Relaxed structures: Fm-3m BaF2(110) on Pn-3m Cu2O(110)

1 cell of BaF2(110) on 1 of Cu2O(110), with [1-10] along [001]; the film is strained by −2.6% and −2.6% in the plane and +2.4% along its normal. The learned potential PET-MAD placed the film on the substrate, for up to three pairs of terminations. DFT then relaxed up to 6 Å on each side of the interface, with the rest of the substrate held and the rest of the film rigid, and the same atoms of each slab alone.

The strained slab of Fm-3m BaF2(110) alone (9 Ba and 18 F atoms), relaxed in r2SCAN+rVV10:
27
Lattice="4.2398 0 0 0 5.996 0 0 0 32" pbc="T T F"
F 2.361 1.536 7.102
F 2.36 4.422 7.112
Ba 0.239 2.981 7.185
Ba 2.357 5.98 9.244
F 0.238 1.531 9.307
F 0.24 4.433 9.308
F 2.361 1.441 11.524
Ba 0.239 2.982 11.548
F 2.36 4.522 11.524
F 0.24 1.518 13.771
F 0.242 4.446 13.771
Ba 2.36 5.979 13.771
F 2.361 1.448 16
Ba 0.24 2.982 16
F 2.36 4.516 15.999
F 0.24 1.518 18.228
F 0.242 4.446 18.229
Ba 2.36 5.979 18.228
F 2.361 1.441 20.476
Ba 0.239 2.981 20.45
F 2.36 4.521 20.476
F 0.238 1.531 22.692
F 0.24 4.432 22.692
Ba 2.357 5.979 22.756
Ba 0.239 2.98 24.814
F 2.361 1.535 24.898
F 2.36 4.421 24.888
